Relaxed point defects in CaTe (P63/mmc)

Each is one defect in a periodic cell, named by the atoms that it adds and removes. Nearby atoms may have rearranged, and its site needn't be the most stable one. Unless it was free, the lattice is the bulk crystal's, which may come from another functional.

Te in place of one Ca atom (Ca63Te65, charge +2), relaxed in r2SCAN+rVV10:
128
Lattice="0 0 14.9328 17.8363 0 0 8.9181 15.4467 0" pbc="T T T"
Te 4.448 0.002 -0.001
Te 13.379 0.002 -0.001
Te 17.83 7.716 -0.001
Te 17.836 0.109 0.1
Te 15.701 3.81 0.097
Te 19.965 3.81 0.096
Ca 4.514 2.577 1.813
Ca 8.912 2.572 1.829
Ca 13.313 2.579 1.812
Ca 6.698 6.443 1.828
Ca 11.126 6.442 1.828
Ca 15.566 6.488 1.814
Ca 20.097 6.489 1.813
Ca 8.914 10.278 1.828
Ca 13.371 10.294 1.83
Ca 17.833 10.302 1.824
Ca 22.293 10.297 1.829
Ca 11.173 14.1 1.813
Ca 24.497 14.102 1.812
Ca 15.608 14.154 1.822
Ca 20.057 14.155 1.823
Te 17.831 2.573 1.95
Te 2.167 1.316 3.653
Te 6.667 1.28 3.737
Te 11.161 1.282 3.735
Te 15.663 1.318 3.651
Te 4.452 5.145 3.712
Te 8.911 5.141 3.725
Te 13.375 5.146 3.714
Te 17.833 5.083 3.651
Te 6.681 9.011 3.726
Te 11.145 9.009 3.726
Te 15.615 8.997 3.737
Te 20.051 8.998 3.737
Te 8.917 12.875 3.715
Te 13.371 12.887 3.737
Te 17.833 12.871 3.728
Te 22.298 12.889 3.735
Ca 4.491 2.626 5.648
Ca 8.913 2.576 5.633
Ca 13.336 2.625 5.647
Ca 6.693 6.441 5.622
Ca 11.13 6.44 5.622
Ca 15.539 6.441 5.647
Ca 20.127 6.444 5.648
Ca 8.915 10.284 5.622
Ca 13.37 10.293 5.633
Ca 17.833 10.305 5.639
Ca 22.297 10.297 5.632
Ca 11.12 14.099 5.65
Ca 24.55 14.1 5.648
Ca 15.612 14.153 5.64
Ca 20.057 14.154 5.639
Ca 17.832 2.574 5.718
Te 4.427 0.016 7.425
Te 13.406 0.017 7.426
Te 17.832 7.687 7.426
Te 8.915 0.006 7.464
Te 6.69 3.873 7.468
Te 11.137 3.869 7.468
Te 15.596 3.864 7.464
Te 20.065 3.868 7.463
Te 4.468 7.724 7.468
Te 8.911 7.722 7.464
Te 13.359 7.72 7.469
Te 6.693 11.573 7.469
Te 11.138 11.572 7.469
Te 15.596 11.579 7.464
Te 20.07 11.579 7.464
Te 8.916 15.439 7.463
Ca 2.227 1.288 9.304
Ca 6.683 1.286 9.291
Ca 11.148 1.284 9.292
Ca 15.606 1.287 9.307
Ca 8.913 5.145 9.303
Ca 17.83 5.148 9.307
Ca 4.463 5.155 9.302
Ca 13.361 5.152 9.304
Ca 6.682 9.012 9.303
Ca 11.142 9.008 9.303
Ca 15.603 9.006 9.293
Ca 20.059 9.007 9.293
Ca 8.916 12.861 9.303
Ca 13.373 12.873 9.292
Ca 17.832 12.869 9.29
Ca 22.294 12.874 9.291
Te 4.451 2.581 11.206
Te 8.913 2.565 11.193
Te 13.381 2.58 11.207
Te 17.835 2.573 11.212
Te 6.688 6.438 11.189
Te 11.137 6.438 11.191
Te 15.597 6.425 11.208
Te 20.065 6.427 11.205
Te 8.914 10.292 11.19
Te 13.375 10.299 11.192
Te 17.832 10.291 11.185
Te 22.285 10.301 11.194
Te 11.136 14.161 11.206
Te 15.599 14.162 11.185
Te 20.067 14.16 11.185
Te 24.534 14.161 11.207
Ca 2.247 1.277 13.076
Ca 6.691 1.277 13.089
Ca 11.139 1.277 13.087
Ca 15.586 1.276 13.077
Ca 8.91 5.148 13.076
Ca 4.486 5.167 13.065
Ca 13.337 5.165 13.063
Ca 17.833 5.171 13.074
Ca 6.685 9.008 13.077
Ca 11.139 9.007 13.078
Ca 15.605 9.017 13.087
Ca 20.056 9.018 13.088
Ca 8.917 12.833 13.063
Ca 13.384 12.869 13.088
Ca 17.832 12.87 13.088
Ca 22.283 12.871 13.088
Te 8.916 0.002 14.929
Te 6.68 3.869 14.916
Te 11.143 3.87 14.914
Te 4.462 7.716 14.915
Te 8.913 7.721 14.917
Te 13.364 7.713 14.914
Te 6.696 11.581 14.913
Te 11.134 11.579 14.915
Te 15.598 11.579 14.929
Te 20.066 11.582 14.929

One Ca vacancy (Ca63Te64, charge -2), relaxed in r2SCAN+rVV10:
127
Lattice="0 0 14.9328 17.8363 0 0 8.9181 15.4467 0" pbc="T T T"
Te 8.917 0 0
Te 6.692 3.857 0.01
Te 11.143 3.861 0.009
Te 8.917 7.724 0.014
Te 13.379 7.73 0.01
Te 17.837 7.734 0
Te 22.294 7.728 0.01
Te 11.152 11.583 0.01
Te 15.607 11.585 0
Te 20.065 11.585 0
Te 24.518 11.584 0.009
Te 13.385 15.439 0
Te 22.284 15.443 0
Ca 4.371 2.579 1.832
Ca 8.918 2.575 1.84
Ca 13.464 2.584 1.831
Ca 6.672 6.426 1.84
Ca 11.164 6.428 1.841
Ca 15.645 6.357 1.832
Ca 20.028 6.354 1.832
Ca 8.916 10.318 1.84
Ca 13.376 10.299 1.84
Ca 17.836 10.286 1.839
Ca 22.295 10.297 1.84
Ca 11.095 14.232 1.831
Ca 15.596 14.165 1.84
Ca 20.075 14.167 1.84
Ca 24.572 14.233 1.832
Te 6.694 1.291 3.729
Te 11.142 1.293 3.729
Te 4.465 5.15 3.748
Te 8.918 5.157 3.741
Te 13.371 5.153 3.748
Te 6.694 9.006 3.741
Te 11.14 9.008 3.741
Te 15.6 9.013 3.728
Te 20.071 9.011 3.728
Te 8.917 12.866 3.747
Te 13.374 12.866 3.729
Te 17.836 12.872 3.732
Te 22.295 12.865 3.729
Te 2.306 1.242 3.771
Te 15.529 1.243 3.77
Te 17.836 5.237 3.772
Ca 17.836 2.574 5.382
Ca 4.44 2.549 5.629
Ca 8.918 2.568 5.625
Ca 13.396 2.553 5.629
Ca 6.679 6.43 5.636
Ca 11.157 6.432 5.636
Ca 15.637 6.432 5.629
Ca 20.037 6.43 5.629
Ca 8.916 10.31 5.636
Ca 13.383 10.302 5.624
Ca 17.836 10.29 5.624
Ca 22.288 10.301 5.625
Ca 11.156 14.188 5.629
Ca 15.6 14.162 5.624
Ca 20.071 14.164 5.624
Ca 24.512 14.188 5.628
Te 15.627 3.852 7.45
Te 17.833 0.023 7.45
Te 20.047 3.848 7.45
Te 6.692 3.858 7.473
Te 11.143 3.861 7.472
Te 8.917 7.724 7.472
Te 13.378 7.729 7.473
Te 17.838 7.749 7.49
Te 22.295 7.728 7.473
Te 11.152 11.583 7.472
Te 15.609 11.585 7.473
Te 20.063 11.587 7.472
Te 24.517 11.584 7.472
Te 13.399 15.431 7.491
Te 17.835 15.444 7.473
Te 22.271 15.435 7.491
Ca 2.218 1.29 9.295
Ca 6.683 1.289 9.312
Ca 11.149 1.292 9.312
Ca 15.615 1.294 9.295
Ca 4.431 5.132 9.3
Ca 8.917 5.148 9.315
Ca 13.405 5.134 9.3
Ca 17.837 5.137 9.295
Ca 6.686 9.012 9.315
Ca 11.149 9.012 9.315
Ca 15.608 9.005 9.312
Ca 20.067 9.007 9.312
Ca 8.917 12.904 9.3
Ca 13.373 12.872 9.312
Ca 17.836 12.872 9.306
Ca 22.297 12.875 9.312
Te 4.454 2.56 11.196
Te 8.916 2.571 11.212
Te 13.379 2.563 11.195
Te 17.836 2.574 11.186
Te 6.681 6.433 11.203
Te 11.153 6.434 11.203
Te 15.62 6.439 11.196
Te 20.053 6.44 11.196
Te 8.917 10.305 11.204
Te 13.381 10.299 11.212
Te 17.837 10.304 11.206
Te 22.292 10.301 11.212
Te 11.156 14.167 11.195
Te 15.611 14.155 11.206
Te 20.059 14.159 11.206
Te 24.514 14.17 11.195
Ca 6.67 1.292 13.108
Ca 11.163 1.296 13.108
Ca 4.427 5.13 13.116
Ca 8.917 5.147 13.11
Ca 13.408 5.132 13.116
Ca 6.686 9.012 13.11
Ca 11.149 9.012 13.11
Ca 15.611 8.992 13.107
Ca 20.064 8.992 13.108
Ca 8.917 12.908 13.116
Ca 13.362 12.883 13.108
Ca 17.836 12.872 13.106
Ca 22.308 12.886 13.108
Ca 2.183 1.311 13.16
Ca 15.651 1.315 13.16
Ca 17.837 5.096 13.159
Te 2.246 3.869 14.913
Te 15.59 3.872 14.913
Te 8.915 15.427 14.912
